Relaxed structures from a DFT study of RuO(acac) adsorbed on Ru(0001)

They can include metastable forms and reference structures, such as a clean host or a free molecule. Learned potentials proposed many of the starting structures, and made any amorphous part.

A slab (C5H7O3Ru65), relaxed in rev-vdW-DF2 with the first 32 atoms held:
80
Lattice="10.8425 0 0 -5.4212 9.3898 0 0 0 27.5" pbc="T T F"
Ru 0 1.565 6
Ru 2.711 1.565 6
Ru 5.421 1.565 6
Ru 8.132 1.565 6
Ru -1.355 3.912 6
Ru 1.355 3.912 6
Ru 4.066 3.912 6
Ru 6.777 3.912 6
Ru -2.711 6.26 6
Ru 0 6.26 6
Ru 2.711 6.26 6
Ru 5.421 6.26 6
Ru -4.066 8.607 6
Ru -1.355 8.607 6
Ru 1.355 8.607 6
Ru 4.066 8.607 6
Ru 1.355 0.783 8.138
Ru 4.066 0.783 8.138
Ru 6.777 0.783 8.138
Ru 9.487 0.783 8.138
Ru 0 3.13 8.138
Ru 2.711 3.13 8.138
Ru 5.421 3.13 8.138
Ru 8.132 3.13 8.138
Ru -1.355 5.477 8.138
Ru 1.355 5.477 8.138
Ru 4.066 5.477 8.138
Ru 6.777 5.477 8.138
Ru -2.711 7.825 8.138
Ru 0 7.825 8.138
Ru 2.711 7.825 8.138
Ru 5.421 7.825 8.138
Ru 0.001 1.56 10.274
Ru 2.717 1.559 10.275
Ru 5.421 1.561 10.268
Ru 8.141 1.562 10.269
Ru -1.355 3.906 10.259
Ru 1.363 3.906 10.268
Ru 4.078 3.909 10.258
Ru 6.783 3.901 10.269
Ru -2.708 6.258 10.273
Ru 0.018 6.25 10.271
Ru 2.703 6.252 10.271
Ru 5.431 6.259 10.274
Ru -4.061 8.597 10.277
Ru -1.348 8.603 10.273
Ru 1.36 8.601 10.264
Ru 4.072 8.601 10.271
Ru 4.098 0.78 12.33
Ru 6.779 0.779 12.33
Ru 9.456 0.775 12.331
Ru 5.412 3.128 12.332
Ru 8.148 3.128 12.335
Ru -1.388 5.501 12.322
Ru 4.105 5.506 12.324
Ru 6.779 5.458 12.326
Ru -2.688 7.807 12.322
Ru -0.006 7.834 12.33
Ru 2.725 7.835 12.331
Ru 5.405 7.806 12.324
Ru 1.354 0.769 12.387
Ru -0.115 3.061 12.383
Ru 2.832 3.066 12.381
Ru 1.357 5.539 12.405
Ru 1.368 3.527 14.235
O 1.37 5.402 14.319
O 1.37 1.353 14.51
H -3.141 8.241 14.902
H 5.929 8.243 14.931
C -4.018 8.572 15.493
C 1.408 0.667 15.615
O 1.419 3.565 16.289
H -4.001 8.076 16.471
C 1.455 1.255 16.882
C 1.462 2.629 17.162
H 1.489 0.575 17.731
C 1.528 3.105 18.588
H 2.435 3.712 18.723
H 0.669 3.761 18.791
H 1.534 2.276 19.305

A slab (C5H7O3Ru65), relaxed in rev-vdW-DF2 with the first 32 atoms held:
80
Lattice="10.8425 0 0 -5.4212 9.3898 0 0 0 27.5" pbc="T T F"
Ru 0 1.565 6
Ru 2.711 1.565 6
Ru 5.421 1.565 6
Ru 8.132 1.565 6
Ru -1.355 3.912 6
Ru 1.355 3.912 6
Ru 4.066 3.912 6
Ru 6.777 3.912 6
Ru -2.711 6.26 6
Ru 0 6.26 6
Ru 2.711 6.26 6
Ru 5.421 6.26 6
Ru -4.066 8.607 6
Ru -1.355 8.607 6
Ru 1.355 8.607 6
Ru 4.066 8.607 6
Ru 1.355 0.783 8.138
Ru 4.066 0.783 8.138
Ru 6.777 0.783 8.138
Ru 9.487 0.783 8.138
Ru 0 3.13 8.138
Ru 2.711 3.13 8.138
Ru 5.421 3.13 8.138
Ru 8.132 3.13 8.138
Ru -1.355 5.477 8.138
Ru 1.355 5.477 8.138
Ru 4.066 5.477 8.138
Ru 6.777 5.477 8.138
Ru -2.711 7.825 8.138
Ru 0 7.825 8.138
Ru 2.711 7.825 8.138
Ru 5.421 7.825 8.138
Ru -1.371 8.628 10.245
Ru 0.005 1.568 10.282
Ru 2.724 1.562 10.274
Ru 5.432 1.551 10.289
Ru 8.131 1.556 10.284
Ru -1.357 3.91 10.269
Ru 1.356 3.908 10.265
Ru 4.063 3.907 10.269
Ru 6.786 3.908 10.271
Ru 0.009 6.237 10.258
Ru -2.702 6.266 10.272
Ru 2.711 6.26 10.252
Ru 5.422 6.26 10.258
Ru -4.06 8.602 10.255
Ru 1.368 8.612 10.28
Ru 4.067 8.616 10.266
Ru 1.322 0.788 12.32
Ru 9.509 0.785 12.331
Ru 2.686 3.146 12.312
Ru 8.148 3.132 12.329
Ru 0.008 3.157 12.325
Ru 5.439 3.167 12.328
Ru -1.374 5.479 12.328
Ru 4.09 5.47 12.305
Ru 6.791 5.488 12.314
Ru -2.705 7.804 12.322
Ru -0.117 7.776 12.32
Ru 5.423 7.831 12.323
Ru 1.356 5.502 12.403
Ru 2.839 7.764 12.422
Ru 3.988 0.827 12.525
Ru 6.79 0.866 12.457
O 2.089 6.633 13.978
Ru 1.169 8.358 14.198
O 6.138 0.936 14.496
C 4.83 1.387 14.492
H 5.397 3.513 14.533
C 3.746 0.459 14.754
H 2.791 0.933 15.001
C 4.747 2.779 15.072
H 3.719 3.168 15.076
C -1.506 8.564 15.4
O -0.396 7.961 15.535
H -3.633 8.233 15.572
H 5.14 2.755 16.105
H -2.599 6.857 16.094
C -2.699 7.949 16.077
H -2.745 8.309 17.119

A slab (C5H7O3Ru65), relaxed in rev-vdW-DF2 with the first 32 atoms held:
80
Lattice="10.8425 0 0 -5.4212 9.3898 0 0 0 27.5" pbc="T T F"
Ru 0 1.565 6
Ru 2.711 1.565 6
Ru 5.421 1.565 6
Ru 8.132 1.565 6
Ru -1.355 3.912 6
Ru 1.355 3.912 6
Ru 4.066 3.912 6
Ru 6.777 3.912 6
Ru -2.711 6.26 6
Ru 0 6.26 6
Ru 2.711 6.26 6
Ru 5.421 6.26 6
Ru -4.066 8.607 6
Ru -1.355 8.607 6
Ru 1.355 8.607 6
Ru 4.066 8.607 6
Ru 1.355 0.783 8.138
Ru 4.066 0.783 8.138
Ru 6.777 0.783 8.138
Ru 9.487 0.783 8.138
Ru 0 3.13 8.138
Ru 2.711 3.13 8.138
Ru 5.421 3.13 8.138
Ru 8.132 3.13 8.138
Ru -1.355 5.477 8.138
Ru 1.355 5.477 8.138
Ru 4.066 5.477 8.138
Ru 6.777 5.477 8.138
Ru -2.711 7.825 8.138
Ru 0 7.825 8.138
Ru 2.711 7.825 8.138
Ru 5.421 7.825 8.138
Ru 0.004 1.559 10.268
Ru 2.726 1.562 10.274
Ru 5.425 1.565 10.275
Ru 8.143 1.56 10.267
Ru -1.353 3.915 10.264
Ru 1.369 3.91 10.271
Ru 4.072 3.926 10.266
Ru 6.779 3.888 10.263
Ru -2.681 6.275 10.254
Ru 0.013 6.255 10.265
Ru 2.718 6.268 10.26
Ru 5.424 6.254 10.266
Ru -4.066 8.604 10.279
Ru -1.347 8.611 10.285
Ru 1.354 8.613 10.274
Ru 4.071 8.6 10.272
Ru 9.507 0.749 12.335
Ru 1.328 0.804 12.324
Ru 4.075 0.794 12.334
Ru 6.773 0.811 12.327
Ru -0.002 3.129 12.324
Ru 2.678 3.098 12.33
Ru 8.153 3.114 12.331
Ru 6.951 5.404 12.321
Ru -1.313 5.474 12.325
Ru 1.373 5.479 12.33
Ru 0.024 7.817 12.327
Ru 2.679 7.833 12.327
Ru 5.401 3.169 12.427
Ru 4.012 5.47 12.431
Ru -2.715 7.855 12.388
Ru 5.409 7.897 12.371
O 4.707 4.456 13.982
Ru 5.824 6.088 14.21
O -3.432 7.502 14.534
H 3.251 0.384 15.045
H -0.978 8.469 15.083
C -1.843 8.891 15.626
C -2.943 7.886 15.677
O 5.894 5.725 16.202
H -1.525 9.207 16.627
C -3.387 7.394 16.911
C 6.532 6.361 17.121
H -2.918 7.82 17.796
C 6.234 5.891 18.518
H 6.498 4.827 18.606
H 5.153 5.97 18.705
H 6.779 6.466 19.276

A slab (C5H7O3Ru65), relaxed in rev-vdW-DF2 with the first 32 atoms held:
80
Lattice="10.8425 0 0 -5.4212 9.3898 0 0 0 27.5" pbc="T T F"
Ru 0 1.565 6
Ru 2.711 1.565 6
Ru 5.421 1.565 6
Ru 8.132 1.565 6
Ru -1.355 3.912 6
Ru 1.355 3.912 6
Ru 4.066 3.912 6
Ru 6.777 3.912 6
Ru -2.711 6.26 6
Ru 0 6.26 6
Ru 2.711 6.26 6
Ru 5.421 6.26 6
Ru -4.066 8.607 6
Ru -1.355 8.607 6
Ru 1.355 8.607 6
Ru 4.066 8.607 6
Ru 1.355 0.783 8.138
Ru 4.066 0.783 8.138
Ru 6.777 0.783 8.138
Ru 9.487 0.783 8.138
Ru 0 3.13 8.138
Ru 2.711 3.13 8.138
Ru 5.421 3.13 8.138
Ru 8.132 3.13 8.138
Ru -1.355 5.477 8.138
Ru 1.355 5.477 8.138
Ru 4.066 5.477 8.138
Ru 6.777 5.477 8.138
Ru -2.711 7.825 8.138
Ru 0 7.825 8.138
Ru 2.711 7.825 8.138
Ru 5.421 7.825 8.138
Ru -2.737 6.275 10.231
Ru 0.049 6.278 10.244
Ru -0.004 1.57 10.274
Ru 2.714 1.561 10.275
Ru 5.431 1.563 10.266
Ru 8.14 1.563 10.266
Ru -1.348 3.901 10.26
Ru 1.358 3.907 10.268
Ru 4.07 3.919 10.275
Ru 6.797 3.902 10.274
Ru 2.72 6.254 10.28
Ru 5.426 6.251 10.273
Ru -4.062 8.605 10.27
Ru -1.346 8.604 10.269
Ru 1.361 8.61 10.272
Ru 4.077 8.594 10.28
Ru -1.344 5.613 12.235
Ru 1.334 0.812 12.331
Ru 4.063 0.791 12.319
Ru 6.796 0.814 12.329
Ru 9.481 0.755 12.327
Ru 2.716 3.102 12.33
Ru 5.382 3.102 12.331
Ru 4.083 5.458 12.331
Ru -2.727 7.836 12.319
Ru 2.757 7.848 12.321
Ru 5.443 7.807 12.328
Ru 0.055 3.076 12.377
Ru 6.8 5.436 12.412
Ru -0.012 7.828 12.402
Ru 8.087 3.08 12.467
Ru 1.393 5.472 12.477
O 7.597 4.239 14.017
Ru -1.31 4.509 14.201
O 0.763 5.057 14.515
C 1.17 6.332 14.587
C 0.198 7.44 14.638
H 0.658 8.403 14.891
H 3.174 5.716 15.133
H 2.94 7.493 15.092
C 2.465 6.53 15.342
C -1.069 7.247 15.294
O -1.605 6.108 15.508
H -1.365 9.384 15.514
H -2.858 8.391 15.588
C -1.794 8.435 15.863
H 2.236 6.534 16.425
H -1.735 8.388 16.963

A slab (C5H7O3Ru65), relaxed in rev-vdW-DF2 with the first 32 atoms held:
80
Lattice="10.8425 0 0 -5.4212 9.3898 0 0 0 27.5" pbc="T T F"
Ru 0 1.565 6
Ru 2.711 1.565 6
Ru 5.421 1.565 6
Ru 8.132 1.565 6
Ru -1.355 3.912 6
Ru 1.355 3.912 6
Ru 4.066 3.912 6
Ru 6.777 3.912 6
Ru -2.711 6.26 6
Ru 0 6.26 6
Ru 2.711 6.26 6
Ru 5.421 6.26 6
Ru -4.066 8.607 6
Ru -1.355 8.607 6
Ru 1.355 8.607 6
Ru 4.066 8.607 6
Ru 1.355 0.783 8.138
Ru 4.066 0.783 8.138
Ru 6.777 0.783 8.138
Ru 9.487 0.783 8.138
Ru 0 3.13 8.138
Ru 2.711 3.13 8.138
Ru 5.421 3.13 8.138
Ru 8.132 3.13 8.138
Ru -1.355 5.477 8.138
Ru 1.355 5.477 8.138
Ru 4.066 5.477 8.138
Ru 6.777 5.477 8.138
Ru -2.711 7.825 8.138
Ru 0 7.825 8.138
Ru 2.711 7.825 8.138
Ru 5.421 7.825 8.138
Ru -2.681 6.265 10.224
Ru 0.001 1.562 10.263
Ru 2.72 1.559 10.271
Ru 5.428 1.554 10.272
Ru 8.138 1.563 10.281
Ru -1.356 3.906 10.271
Ru 1.363 3.911 10.274
Ru 4.067 3.909 10.275
Ru 6.785 3.89 10.269
Ru 0.009 6.252 10.267
Ru 2.722 6.259 10.262
Ru 5.428 6.256 10.263
Ru -4.085 8.6 10.283
Ru -1.348 8.614 10.273
Ru 1.357 8.604 10.276
Ru 4.082 8.601 10.276
Ru 6.784 0.733 12.323
Ru 1.359 0.802 12.335
Ru 4.049 0.768 12.322
Ru 9.506 0.773 12.329
Ru 0.01 3.123 12.325
Ru 2.67 3.12 12.334
Ru 6.892 5.447 12.293
Ru -1.364 5.503 12.313
Ru 1.387 5.48 12.333
Ru -0.002 7.801 12.325
Ru 2.687 7.846 12.323
Ru -2.672 7.857 12.317
Ru 5.396 3.117 12.416
Ru 8.142 3.157 12.422
Ru 3.939 5.412 12.397
Ru 5.417 7.891 12.457
Ru 5.61 5.812 14.203
O 5.695 7.662 14.377
O 5.405 3.668 14.511
C 6.411 2.806 14.623
C 7.797 3.251 14.672
H 8.503 2.454 14.938
H 6.744 0.684 14.994
H 5.026 1.206 15.079
C 6.062 1.5 15.292
C 8.105 4.51 15.325
H -0.634 3.995 15.47
O 7.259 5.425 15.543
H -1.019 5.734 15.706
C -1.357 4.705 15.893
H 6.176 1.641 16.384
H -1.406 4.563 16.986
